Relaxed structures: CoZnSn2O6

In CoZnSn2O6, every Co atom was replaced by Mg, Mn or Cd. Each began in the structure of CoZnSn2O6, and the atoms and the lattice relaxed within its symmetry.

CoZnSn2O6 (R3), spin-polarized, relaxed in HSE06 (our DFT code):
{"group": "R3", "cell": {"a": 5.292, "c": 14.1}, "sites": [["Co", "3a", 0, 0, 0.2733], ["O", "9b", 0.0093, 0.7032, 0.3857], ["O", "9b", 0.0348, 0.3605, 0.5476], ["Sn", "3a", 0, 0, 0.485], ["Sn", "3a", 0, 0, 0.784], ["Zn", "3a", 0, 0, 0.9985]]}

CoZnSn2O6 (R3), spin-polarized, relaxed in BEEF-vdW (VASP):
{"group": "R3", "cell": {"a": 5.392, "c": 14.283}, "sites": [["Co", "3a", 0, 0, 0.7282], ["O", "9b", 0.004, 0.3056, 0.1186], ["O", "9b", 0.0373, 0.6756, 0.2818], ["Sn", "3a", 0, 0, 0.2165], ["Sn", "3a", 0, 0, 0.5144], ["Zn", "3a", 0, 0, 0.9992]]}

CoZnSn2O6 (R3), spin-polarized, relaxed in r2SCAN+rVV10 (our DFT code):
{"group": "R3", "cell": {"a": 5.29, "c": 13.948}, "sites": [["Co", "3a", 0, 0, 0.7266], ["O", "9b", 0.0053, 0.3045, 0.118], ["O", "9b", 0.0364, 0.6741, 0.282], ["Sn", "3a", 0, 0, 0.2172], ["Sn", "3a", 0, 0, 0.5138], ["Zn", "3a", 0, 0, 0.0017]]}

CoZnSn2O6 (R3), spin-polarized, relaxed in HISS (our DFT code):
{"group": "R3", "cell": {"a": 5.26, "c": 14.034}, "sites": [["Co", "3a", 0, 0, 0.727], ["O", "9b", 0.009, 0.3069, 0.1196], ["O", "9b", 0.0359, 0.6761, 0.2805], ["Sn", "3a", 0, 0, 0.2159], ["Sn", "3a", 0, 0, 0.5152], ["Zn", "3a", 0, 0, 0.0011]]}

MgZnSn2O6 (R3), relaxed in HSE06 (our DFT code):
{"group": "R3", "cell": {"a": 5.273, "c": 14.126}, "sites": [["Mg", "3a", 0, 0, 0.2766], ["O", "9b", 0.0112, 0.7061, 0.3848], ["O", "9b", 0.0313, 0.3607, 0.547], ["Sn", "3a", 0, 0, 0.4857], ["Sn", "3a", 0, 0, 0.7842], ["Zn", "3a", 0, 0, 0.9989]]}

MgZnSn2O6 (R3), relaxed in BEEF-vdW (VASP):
{"group": "R3", "cell": {"a": 5.367, "c": 14.351}, "sites": [["Mg", "3a", 0, 0, 0.2766], ["O", "9b", 0.0119, 0.7075, 0.3837], ["O", "9b", 0.0286, 0.361, 0.5469], ["Sn", "3a", 0, 0, 0.4865], ["Sn", "3a", 0, 0, 0.7842], ["Zn", "3a", 0, 0, 0.0016]]}

MgZnSn2O6 (R3), relaxed in r2SCAN+rVV10 (our DFT code):
{"group": "R3", "cell": {"a": 5.269, "c": 14.034}, "sites": [["Mg", "3a", 0, 0, 0.2769], ["O", "9b", 0.0094, 0.7055, 0.384], ["O", "9b", 0.0311, 0.3621, 0.5478], ["Sn", "3a", 0, 0, 0.4866], ["Sn", "3a", 0, 0, 0.7834], ["Zn", "3a", 0, 0, 0.9984]]}

MgZnSn2O6 (R3), relaxed in HISS (our DFT code):
{"group": "R3", "cell": {"a": 5.241, "c": 14.045}, "sites": [["Mg", "3a", 0, 0, 0.7235], ["O", "9b", 0.0052, 0.3065, 0.1201], ["O", "9b", 0.0388, 0.6778, 0.2815], ["Sn", "3a", 0, 0, 0.2158], ["Sn", "3a", 0, 0, 0.5145], ["Zn", "3a", 0, 0, 0.0009]]}

MnZnSn2O6 (R3), spin-polarized, relaxed in HSE06 (our DFT code):
{"group": "R3", "cell": {"a": 5.328, "c": 14.317}, "sites": [["Mn", "3a", 0, 0, 0.2703], ["O", "9b", 0.0077, 0.6988, 0.3874], ["O", "9b", 0.0441, 0.3585, 0.547], ["Sn", "3a", 0, 0, 0.4827], ["Sn", "3a", 0, 0, 0.7851], ["Zn", "3a", 0, 0, 0.9992]]}

MnZnSn2O6 (R3), spin-polarized, relaxed in PBEsol (our DFT code):
{"group": "R3", "cell": {"a": 5.339, "c": 14.186}, "sites": [["Mn", "3a", 0, 0, 0.7295], ["O", "9b", 0.0123, 0.3056, 0.118], ["O", "9b", 0.0333, 0.6725, 0.2811], ["Sn", "3a", 0, 0, 0.2163], ["Sn", "3a", 0, 0, 0.5156], ["Zn", "3a", 0, 0, 0.0007]]}

MnZnSn2O6 (R3), spin-polarized, relaxed in r2SCAN (our DFT code):
{"group": "R3", "cell": {"a": 5.336, "c": 14.253}, "sites": [["Mn", "3a", 0, 0, 0.7298], ["O", "9b", 0.0174, 0.3072, 0.1188], ["O", "9b", 0.0317, 0.6729, 0.2799], ["Sn", "3a", 0, 0, 0.2156], ["Sn", "3a", 0, 0, 0.5167], ["Zn", "3a", 0, 0, 0.0013]]}

MnZnSn2O6 (R3), spin-polarized, relaxed in BEEF-vdW (VASP):
{"group": "R3", "cell": {"a": 5.429, "c": 14.537}, "sites": [["Mn", "3a", 0, 0, 0.7303], ["O", "9b", 0.0143, 0.308, 0.1197], ["O", "9b", 0.0337, 0.6751, 0.2804], ["Sn", "3a", 0, 0, 0.2149], ["Sn", "3a", 0, 0, 0.5167], ["Zn", "3a", 0, 0, 0.997]]}

MnZnSn2O6 (R3), spin-polarized, relaxed in r2SCAN+rVV10 (our DFT code):
{"group": "R3", "cell": {"a": 5.326, "c": 14.168}, "sites": [["Mn", "3a", 0, 0, 0.73], ["O", "9b", 0.0172, 0.3067, 0.1184], ["O", "9b", 0.0318, 0.6724, 0.2801], ["Sn", "3a", 0, 0, 0.2161], ["Sn", "3a", 0, 0, 0.5163], ["Zn", "3a", 0, 0, 0.0015]]}

MnZnSn2O6 (R3), spin-polarized, relaxed in HISS (our DFT code):
{"group": "R3", "cell": {"a": 5.297, "c": 14.246}, "sites": [["Mn", "3a", 0, 0, 0.7299], ["O", "9b", 0.0206, 0.3087, 0.1201], ["O", "9b", 0.0314, 0.6742, 0.2787], ["Sn", "3a", 0, 0, 0.2149], ["Sn", "3a", 0, 0, 0.5174], ["Zn", "3a", 0, 0, 0.0006]]}

CdZnSn2O6 (R3), relaxed in HSE06 (our DFT code):
{"group": "R3", "cell": {"a": 5.388, "c": 14.517}, "sites": [["Cd", "3a", 0, 0, 0.7352], ["O", "9b", 0.0235, 0.3952, 0.7864], ["O", "9b", 0.0249, 0.6702, 0.2766], ["Sn", "3a", 0, 0, 0.2144], ["Sn", "3a", 0, 0, 0.5198], ["Zn", "3a", 0, 0, 0.001]]}

CdZnSn2O6 (R3), relaxed in BEEF-vdW (VASP):
{"group": "R3", "cell": {"a": 5.499, "c": 14.778}, "sites": [["Cd", "3a", 0, 0, 0.2642], ["O", "9b", 0.0034, 0.6916, 0.3894], ["O", "9b", 0.0624, 0.3569, 0.5468], ["Sn", "3a", 0, 0, 0.4804], ["Sn", "3a", 0, 0, 0.7856], ["Zn", "3a", 0, 0, 0.0019]]}

CdZnSn2O6 (R3), relaxed in r2SCAN+rVV10 (our DFT code):
{"group": "R3", "cell": {"a": 5.389, "c": 14.34}, "sites": [["Cd", "3a", 0, 0, 0.2638], ["O", "9b", 0.0009, 0.6903, 0.3894], ["O", "9b", 0.0643, 0.3582, 0.5485], ["Sn", "3a", 0, 0, 0.481], ["Sn", "3a", 0, 0, 0.7843], ["Zn", "3a", 0, 0, 0.9976]]}

CdZnSn2O6 (R3), relaxed in HISS (our DFT code):
{"group": "R3", "cell": {"a": 5.352, "c": 14.432}, "sites": [["Cd", "3a", 0, 0, 0.7349], ["O", "9b", 0.0231, 0.3946, 0.7869], ["O", "9b", 0.0248, 0.6705, 0.2763], ["Sn", "3a", 0, 0, 0.2144], ["Sn", "3a", 0, 0, 0.5198], ["Zn", "3a", 0, 0, 0.0007]]}

CdZnSn2O6 (R3), held on the lattice of CoZnSn2O6, relaxed in HSE06 (our DFT code):
{"group": "R3", "cell": {"a": 5.292, "c": 14.1}, "sites": [["Cd", "3a", 0, 0, 0.2634], ["O", "9b", 0.0004, 0.6903, 0.3893], ["O", "9b", 0.065, 0.3584, 0.5494], ["Sn", "3a", 0, 0, 0.4813], ["Sn", "3a", 0, 0, 0.7835], ["Zn", "3a", 0, 0, 0.9963]]}

CdZnSn2O6 (R3), held on the lattice of CoZnSn2O6, relaxed in PBEsol (our DFT code):
{"group": "R3", "cell": {"a": 5.301, "c": 13.953}, "sites": [["Cd", "3a", 0, 0, 0.7385], ["O", "9b", 0.002, 0.6918, 0.6119], ["O", "9b", 0.027, 0.3997, 0.7822], ["Sn", "3a", 0, 0, 0.2178], ["Sn", "3a", 0, 0, 0.5178], ["Zn", "3a", 0, 0, 0.0031]]}

CdZnSn2O6 (R3), held on the lattice of CoZnSn2O6, relaxed in r2SCAN (our DFT code):
{"group": "R3", "cell": {"a": 5.3, "c": 14.027}, "sites": [["Cd", "3a", 0, 0, 0.2625], ["O", "9b", 0.024, 0.668, 0.0555], ["O", "9b", 0.0665, 0.3591, 0.5503], ["Sn", "3a", 0, 0, 0.4816], ["Sn", "3a", 0, 0, 0.7829], ["Zn", "3a", 0, 0, 0.9962]]}

CdZnSn2O6 (R3), held on the lattice of CoZnSn2O6, relaxed in BEEF-vdW (VASP):
{"group": "R3", "cell": {"a": 5.392, "c": 14.283}, "sites": [["Cd", "3a", 0, 0, 0.7378], ["O", "9b", 0.0239, 0.6668, 0.278], ["O", "9b", 0.0257, 0.3999, 0.7835], ["Sn", "3a", 0, 0, 0.2169], ["Sn", "3a", 0, 0, 0.5182], ["Zn", "3a", 0, 0, 0.0022]]}

CdZnSn2O6 (R3), held on the lattice of CoZnSn2O6, relaxed in r2SCAN+rVV10 (our DFT code):
{"group": "R3", "cell": {"a": 5.29, "c": 13.947}, "sites": [["Cd", "3a", 0, 0, 0.2618], ["O", "9b", 0.0245, 0.6684, 0.0553], ["O", "9b", 0.0671, 0.3593, 0.5508], ["Sn", "3a", 0, 0, 0.4819], ["Sn", "3a", 0, 0, 0.7825], ["Zn", "3a", 0, 0, 0.9963]]}

CdZnSn2O6 (R3), held on the lattice of CoZnSn2O6, relaxed in HISS (our DFT code):
{"group": "R3", "cell": {"a": 5.26, "c": 14.034}, "sites": [["Cd", "3a", 0, 0, 0.2638], ["O", "9b", 0.0008, 0.6902, 0.3896], ["O", "9b", 0.0644, 0.3581, 0.5489], ["Sn", "3a", 0, 0, 0.4813], ["Sn", "3a", 0, 0, 0.7836], ["Zn", "3a", 0, 0, 0.9964]]}
